Relaxed structures from a DFT study of an O vacancy near the interface of Al2O3 on GaN(0001)

They can include metastable forms and reference structures, such as a clean host or a free molecule. Learned potentials proposed many of the starting structures, and made any amorphous part.

A periodic cell (Al104Ga150H8N150O157, charge +1, net moment 1 μB), relaxed in HSE06:
569
Lattice="11.037 11.47 0 -11.92 11.47 0 -0.3313 -0.3754 23.6772" pbc="T T T"
N -4.054 16.973 0.046
N 0.353 21.56 0.033
N 2.542 4.003 0.06
N -0.522 4.783 0.07
N -3.623 5.493 0.055
N -4.509 8.555 0.141
N 6.948 8.553 0.148
N 0.798 10.101 0.071
N -3.162 13.929 0.126
N 8.288 13.92 0.122
N 2.077 15.482 0.088
N -0.964 16.263 0.143
N 0.339 1.687 0.187
N 4.745 6.269 0.165
N 1.678 7.062 0.247
N -7.569 9.366 0.188
N 3.88 9.357 0.161
N -5.372 11.644 0.234
N 6.088 11.638 0.235
N -0.104 13.163 0.208
N 4.298 17.744 0.184
N -1.429 7.831 0.292
N -2.319 10.891 0.283
N 9.151 10.886 0.281
N 1.239 18.539 0.264
N -1.88 19.307 0.291
Ga -1.001 3.015 0.75
Ga -8.93 10.631 0.742
Ga -6.752 12.955 0.681
Ga 4.713 12.952 0.684
Ga -9.758 13.668 0.694
Ga 1.714 13.672 0.717
Ga -4.552 15.212 0.686
Ga 6.906 15.202 0.689
Ga 1.22 5.233 0.772
Ga -1.888 5.993 0.786
Ga -4.927 6.756 0.777
Ga 3.471 7.567 0.82
Ga 0.343 8.354 0.843
Ga -5.804 9.829 0.825
Ga 5.647 9.823 0.815
Ga 2.548 10.63 0.763
Ga -0.516 11.347 0.82
Ga -1.437 14.486 0.792
Ga -7.606 15.94 0.751
Ga 3.864 15.945 0.762
Ga 0.784 16.723 0.819
Ga -2.343 17.482 0.815
Ga -5.37 18.219 0.775
Ga 3.035 19.052 0.832
Ga -0.104 19.834 0.838
Ga -0.955 22.812 0.795
Ga -2.79 9.082 0.884
Ga 8.675 9.084 0.885
Ga -3.614 12.202 0.856
Ga 7.852 12.195 0.857
N 2.115 2.205 2.665
N -0.976 2.976 2.706
N 4.309 4.494 2.712
N 1.228 5.262 2.722
N -1.863 6.014 2.739
N -4.949 6.791 2.733
N 6.528 6.789 2.732
N -8.937 10.626 2.705
N 2.542 10.624 2.718
N -6.732 12.917 2.667
N 4.74 12.914 2.668
N 1.67 13.678 2.682
N -1.415 14.45 2.737
N -4.52 15.205 2.682
N 6.951 15.2 2.678
N 3.862 15.965 2.72
N -0.966 22.847 2.736
N 3.435 7.564 2.753
N 0.355 8.332 2.771
N -2.754 9.093 2.805
N 8.718 9.092 2.805
N -5.828 9.858 2.76
N 5.64 9.853 2.753
N -0.525 11.38 2.754
N -3.629 12.166 2.78
N 7.844 12.161 2.78
N 0.785 16.741 2.757
N -2.308 17.492 2.762
N 2.993 19.039 2.765
N -0.091 19.806 2.772
Ga -8.488 12.411 3.341
Ga 2.989 12.41 3.349
Ga -6.279 14.691 3.337
Ga 5.196 14.689 3.334
Ga 0.354 1.704 3.352
Ga 2.548 3.98 3.354
Ga -0.533 4.75 3.377
Ga -3.634 5.502 3.355
Ga 4.761 6.275 3.362
Ga 1.671 7.038 3.39
Ga -1.42 7.8 3.387
Ga -4.521 8.572 3.406
Ga 6.952 8.571 3.404
Ga -7.608 9.364 3.374
Ga 3.867 9.354 3.379
Ga 0.795 10.111 3.409
Ga -2.3 10.885 3.403
Ga 9.181 10.884 3.396
Ga -5.41 11.658 3.367
Ga 6.063 11.653 3.365
Ga -0.088 13.173 3.371
Ga -3.192 13.959 3.378
Ga 8.289 13.958 3.364
Ga 2.106 15.453 3.372
Ga -0.979 16.228 3.401
Ga -4.08 16.976 3.368
Ga 4.32 17.748 3.363
Ga 1.229 18.523 3.405
Ga -1.864 19.28 3.399
Ga 0.355 21.588 3.403
N 0.35 1.696 5.313
N -2.735 2.474 5.319
N 2.542 3.987 5.313
N -0.532 4.751 5.329
N -3.627 5.518 5.306
N 4.758 6.293 5.316
N 1.665 7.039 5.336
N -1.414 7.806 5.336
N -4.512 8.588 5.346
N 6.966 8.588 5.347
N -7.612 9.359 5.325
N 3.865 9.353 5.328
N 0.783 10.104 5.349
N -2.294 10.882 5.347
N 9.189 10.879 5.342
N 6.076 11.65 5.314
N -5.401 11.652 5.315
N -8.496 12.408 5.301
N 2.979 12.408 5.304
N -0.095 13.166 5.324
N -3.179 13.944 5.331
N -6.276 14.699 5.298
N 5.198 14.697 5.291
N 2.096 15.458 5.328
N -4.072 16.994 5.319
N 4.316 17.762 5.315
N -1.858 19.281 5.349
N 0.345 21.577 5.347
N -0.98 16.225 5.354
N 1.222 18.517 5.352
Ga 4.312 4.503 5.933
Ga -4.946 6.794 5.946
Ga 7.853 12.153 5.945
Ga -6.733 12.918 5.943
Ga 4.743 12.92 5.938
Ga 6.964 15.209 5.942
Ga 3.873 15.972 5.929
Ga -0.085 -0.081 5.987
Ga 2.107 2.208 5.973
Ga -0.965 2.97 5.975
Ga 1.226 5.26 5.987
Ga -1.863 6.021 5.962
Ga 6.527 6.798 5.958
Ga -8.045 7.571 5.957
Ga 3.426 7.563 5.961
Ga 0.348 8.314 5.989
Ga -2.731 9.09 5.968
Ga 8.743 9.095 5.979
Ga -5.844 9.871 5.958
Ga 5.634 9.867 5.957
Ga -8.932 10.632 5.976
Ga 2.543 10.629 5.973
Ga -0.529 11.387 5.991
Ga -3.632 12.154 5.959
Ga 1.661 13.674 5.976
Ga -1.412 14.437 5.984
Ga -4.512 15.214 5.953
Ga 0.782 16.736 5.997
Ga -2.312 17.5 5.978
Ga -0.097 19.797 5.996
N 2.104 2.211 7.937
N -0.954 2.963 7.938
N -4.073 3.739 7.89
N 4.311 4.518 7.881
N -1.866 6.018 7.911
N -4.938 6.81 7.888
N 6.537 6.819 7.905
N -8.052 7.576 7.909
N 3.418 7.571 7.912
N 0.352 8.305 7.942
N -2.714 9.092 7.915
N 8.761 9.094 7.933
N -5.849 9.88 7.905
N 5.632 9.878 7.904
N -8.943 10.629 7.926
N 2.53 10.633 7.92
N -11.99 11.375 7.944
N -0.515 11.379 7.946
N -3.628 12.146 7.909
N 7.862 12.143 7.893
N -6.743 12.918 7.888
N 4.729 12.924 7.881
N 1.652 13.675 7.936
N -1.4 14.428 7.946
N -4.5 15.22 7.902
N 3.867 15.983 7.875
N -2.318 17.499 7.933
N 1.221 5.26 7.951
N 0.771 16.738 7.97
N -0.095 19.788 7.954
Ga -2.74 2.459 8.515
Ga -3.631 5.524 8.544
Ga -6.708 6.3 8.489
Ga 4.765 6.308 8.503
Ga -4.5 8.612 8.5
Ga 6.976 8.617 8.525
Ga -7.614 9.365 8.547
Ga 3.858 9.364 8.53
Ga -5.407 11.671 8.548
Ga 6.079 11.68 8.512
Ga -3.183 13.927 8.536
Ga -6.281 14.703 8.484
Ga 5.188 14.702 8.497
Ga 2.124 15.452 8.542
Ga 0.354 1.675 8.61
Ga 2.562 3.995 8.565
Ga -0.553 4.762 8.599
Ga 1.67 7.035 8.607
Ga -1.413 7.787 8.573
Ga -10.684 10.09 8.617
Ga 0.787 10.079 8.601
Ga -2.287 10.883 8.562
Ga 9.198 10.886 8.571
Ga -8.495 12.405 8.577
Ga 2.979 12.406 8.57
Ga -0.093 13.143 8.626
Ga -1.02 16.224 8.584
Ga -4.085 17.007 8.571
Ga 1.237 18.532 8.583
Ga -1.856 19.267 8.595
N -2.745 2.461 10.446
N -6.693 6.315 10.416
N 4.779 6.334 10.435
N -4.489 8.657 10.43
N 6.065 11.736 10.445
N -6.262 14.71 10.401
N 5.174 14.713 10.432
N 2.624 3.984 10.53
N -3.67 5.523 10.503
N -1.413 7.757 10.524
N 6.984 8.678 10.47
N -7.624 9.372 10.495
N 3.851 9.392 10.473
N -2.264 10.893 10.504
N 9.226 10.895 10.524
N -5.427 11.709 10.496
N -8.518 12.393 10.536
N 2.957 12.411 10.528
N -3.174 13.93 10.473
N 2.147 15.453 10.505
N -4.121 17.021 10.545
N 0.354 1.639 10.604
N -0.591 4.764 10.576
N 1.698 7.004 10.587
N -10.667 10.026 10.591
N 0.796 10.02 10.565
N -0.096 13.115 10.631
N -1.052 16.226 10.566
N 1.26 18.508 10.575
N -1.852 19.239 10.559
Ga -4.095 3.715 11.029
Ga -5.834 9.911 11.047
Ga 5.627 9.967 11.011
Ga -4.523 15.189 11.049
Ga -7.507 16.006 11.035
Ga 0.777 16.696 11.005
Ga -1.007 2.936 11.092
Ga -4.954 6.864 11.058
Ga 6.498 6.891 11.114
Ga -7.977 7.581 11.1
Ga 3.475 7.608 11.089
Ga -2.707 9.113 11.059
Ga 8.773 9.129 11.102
Ga 7.844 12.158 11.147
Ga -6.762 12.988 11.148
Ga 4.722 12.966 11.127
Ga -1.448 14.405 11.14
Ga 3.928 16.025 11.057
Ga 2.127 2.223 11.171
Ga 0.34 8.227 11.228
Ga -8.93 10.621 11.221
Ga 2.526 10.626 11.183
Ga -3.636 12.143 11.161
Ga 1.678 13.691 11.201
Ga 1.279 5.184 11.271
Ga -1.944 6.019 11.251
Ga -11.979 11.29 11.283
Ga -0.518 11.273 11.272
Ga -2.396 17.505 11.274
Ga -0.098 19.717 11.257
H -3.587 12.099 12.701
H 7.844 12.109 12.688
O -4.856 7.366 12.825
O 5.34 10.211 12.832
O 6.82 14.787 12.848
O 0.65 16.524 12.842
O -7.551 7.458 12.899
O 6.565 7.482 12.897
O 4.008 7.632 12.894
O -2.419 8.999 12.886
O -6.099 9.945 12.871
O -7.107 13.413 12.908
O -4.587 14.818 12.866
O -6.998 16.247 12.859
O 4.288 16.15 12.919
O -2.855 20.475 12.95
O 1.824 2.454 13.038
O -1.166 2.825 13.02
O 4.448 13.173 12.98
O -2.464 6.127 13.094
O -0.27 10.746 13.081
O -8.883 10.845 13.13
O 2.532 10.898 13.056
O 1.419 13.96 13.059
O -1.524 14.492 13.093
O -2.916 17.644 13.148
O -0.664 22.216 13.098
O 2.221 5.694 13.185
O 0.227 7.911 13.15
O -0.217 19.349 13.193
Al 0.41 3.495 13.606
Al 3.913 6.011 13.626
Al -3.289 7.672 13.645
Al 5.303 8.645 13.693
Al 5.151 14.685 13.741
Al -6.31 14.765 13.721
Al -3.774 19.178 13.694
Al -2.807 2.864 13.848
Al -6.123 8.325 13.805
Al 0.066 15.082 13.777
Al -7.254 10.813 13.921
Al 4.149 11.211 13.859
Al -3.198 14.391 13.885
Al 3.626 17.492 13.928
Al 0.415 17.868 13.949
Al 0.886 6.491 13.982
Al -0.933 9.223 14.02
Al -1.325 20.733 14.053
O -0.237 5.094 14.275
Al -10.325 11.185 14.325
Al 1.123 11.161 14.255
Al -9.128 13.909 14.53
Al 2.345 13.897 14.588
Al -1.963 5.701 14.822
O -3.273 12.826 14.753
O 8.185 12.793 14.765
O -0.75 16.736 14.826
O 2.011 17.662 14.767
O -4.478 8.594 14.855
O 6.887 8.638 14.943
O 4.27 9.498 14.928
Al -2.582 17.239 14.908
O -1.84 7.664 14.989
O -7.177 9.361 14.972
O -6.441 11.933 15.001
O -7.839 15.019 14.98
O 3.689 15.014 15.005
O -2.508 4.028 15.093
O -6.299 6.771 15.056
O 5.136 11.953 15.11
O -2.343 19.12 15.129
O 0.414 0.855 15.152
O 0.754 9.676 15.206
O -1.997 10.275 15.207
O 9.458 10.293 15.216
O 2.662 12.233 15.178
O 0.002 12.289 15.166
O -5.302 14.448 15.226
O 6.228 14.467 15.24
O -3.017 15.551 15.164
O 1.216 3.286 15.307
O 4.273 6.405 15.285
Al -1.763 12.002 15.333
Al 9.709 12.029 15.339
O -8.966 12.298 15.283
O 0.273 21.149 15.252
O 0.884 14.657 15.373
Al -4.927 12.632 15.565
O 1.35 6.261 15.716
Al 6.604 12.678 15.656
O -4.525 17.461 15.701
O -3.776 5.992 15.872
Al -3.465 9.628 15.918
Al 7.988 9.703 15.947
Al 0.304 4.822 16.171
Al -4.912 7.325 16.153
Al -3.957 4.257 16.271
Al 6.665 7.445 16.32
Al -4.51 15.705 16.291
Al 2.935 6.538 16.38
O -1.144 5.815 16.522
O -4.23 11.074 16.504
Al -7.457 12.328 16.5
Al 4.083 12.337 16.536
Al 1.979 17.96 16.516
Al 4.068 9.223 16.609
O 7.275 11.12 16.613
Al 0.163 13.471 16.642
Al -0.618 16.547 16.627
Al 0.63 1.97 16.668
Al -7.383 9.146 16.665
Al -7.587 15.447 16.697
Al 3.936 15.432 16.729
O -1.16 1.529 16.802
O -8.886 8.22 16.835
Al 1.021 9.155 16.834
O -1.595 12.931 16.815
Al -1.838 7.425 16.917
O 2.596 8.225 16.859
O -2.221 17.313 16.942
O 0.296 17.972 16.887
Al 0.558 20.605 16.9
Al -2.254 19.098 17.048
O -3.417 8.299 17.075
O 8.018 8.352 17.134
O -5.78 12.882 17.188
O -6.122 8.042 17.35
O 5.282 8.025 17.318
O 5.724 12.943 17.269
O 3.376 13.847 17.292
O -8.097 13.859 17.326
O -0.625 8.713 17.366
O -7.5 10.747 17.447
O -6.021 15.978 17.388
O 5.515 15.962 17.388
O 2.805 16.682 17.405
O -1.131 20.4 17.448
O 0.218 3.621 17.516
O 3.17 5.164 17.469
O 3.964 10.768 17.476
O -0.479 15.04 17.505
O -2.851 3.895 17.728
O -3.429 15.298 17.759
Al -1.925 2.449 18.04
Al -4.772 11.799 18.033
Al -2.379 13.932 18.006
Al 6.699 11.847 18.128
O -10.453 12.796 18.099
O 1.075 12.905 18.108
O -9.909 9.851 18.492
O 1.504 9.875 18.455
O -3.424 12.626 18.718
Al -2.865 16.823 18.693
O -1.834 6.881 18.768
O 8.051 12.682 18.783
Al -2.445 5.197 18.888
Al -1.117 9.417 18.943
Al 2.833 13.809 18.973
O -2.212 18.713 18.985
Al -6.395 7.666 19.067
Al 5.017 7.685 19.087
Al -8.475 13.809 19.055
Al -1.647 20.776 19.144
O -5.537 10.746 19.22
O -0.619 11.099 19.203
Al -10.379 11.442 19.22
Al 1.109 11.491 19.195
Al -6.021 16.118 19.207
Al 5.418 16.081 19.211
O 1.575 6.604 19.315
O -2.733 10.079 19.324
O 5.882 10.788 19.27
O 1.67 15.165 19.347
Al 0.379 3.407 19.365
O 2.205 3.619 19.432
Al 2.894 5.311 19.353
O -6.83 6.002 19.421
O 4.624 6.01 19.404
O -7.719 8.802 19.412
O 3.677 8.801 19.418
O 8.67 10.135 19.355
Al -7.365 10.639 19.351
Al 4.058 10.647 19.378
Al -0.154 14.962 19.387
O -1.218 16.454 19.425
Al 2.484 16.792 19.385
O -1.069 22.476 19.361
O -0.887 2.17 19.458
O -1.386 13.692 19.492
O 1.233 18.116 19.452
O -0.802 4.811 19.615
Al 1.84 8.422 19.6
O -8.492 12.072 19.595
O 2.922 12.079 19.595
Al -2.063 11.993 19.67
Al 9.424 11.967 19.696
O -7.022 14.726 19.715
O 4.329 14.74 19.689
O -4.381 16.69 19.704
Al 1.512 19.915 19.657
O -3.986 5.088 19.782
Al -0.278 6.6 19.753
Al -4.311 9.645 19.829
Al -0.636 18.143 19.821
O -4.959 8.065 19.93
O 6.467 8.106 19.911
O -0.013 8.427 19.939
Al 7.105 9.688 19.875
O -0.32 19.968 20.092
O -10.308 11.186 21.138
O 1.096 11.203 21.133
O 0.561 3.542 21.321
O 3.018 5.173 21.287
O -7.479 10.611 21.316
O 3.912 10.606 21.312
O 0.079 15.111 21.31
O 2.591 16.612 21.309
O 1.942 8.64 21.417
O -2.58 12.093 21.402
O 8.861 12.098 21.415
O 6.259 13.546 21.361
O -5.157 13.553 21.378
O -0.708 6.328 21.52
O -9.426 8.65 21.47
O -8.464 13.75 21.547
O -6.113 16.263 21.542
O -2.539 3.827 21.597
O -4.182 9.728 21.601
O 7.234 9.749 21.635
O 2.932 13.754 21.56
Al -6.638 14.411 21.601
Al 4.775 14.411 21.59
O -2.953 15.338 21.593
O 5.329 16.23 21.579
O -1.157 17.788 21.553
Al -3.904 5.098 21.718
O -3.442 6.897 21.72
O -6.639 7.638 21.738
O 4.797 7.648 21.716
Al -8.726 11.92 21.68
Al 2.688 11.933 21.698
Al -4.317 16.61 21.67
O -3.915 18.404 21.72
O -1.901 20.733 21.729
Al 2.257 3.63 21.836
Al -0.863 4.491 21.82
O -1.4 9.269 21.775
Al 0.453 9.635 21.832
Al 0.047 21.065 21.767
Al -4.83 8.055 21.881
Al 6.608 8.07 21.898
Al -3.548 13.608 21.922
Al 7.874 13.59 21.919
Al 1.777 15.124 21.879
Al -1.317 15.999 21.947
Al 4.463 5.897 21.984
Al -7.802 9.001 22.013
Al 3.591 8.982 21.981
Al 4.021 17.369 22.005
Al -2.688 10.471 22.143
Al 8.758 10.473 22.144
Al -2.303 19.002 22.146
Al -1.836 7.523 22.15
H -0.006 1.298 22.845
H 1.337 6.718 22.906
H -5.669 11.244 22.892
H 5.795 11.242 22.894
H -0.463 12.769 22.867
H 0.908 18.188 22.923
N -8.816 11.983 23.65
N 2.642 11.982 23.661
N -6.645 14.34 23.663
N 4.805 14.333 23.667
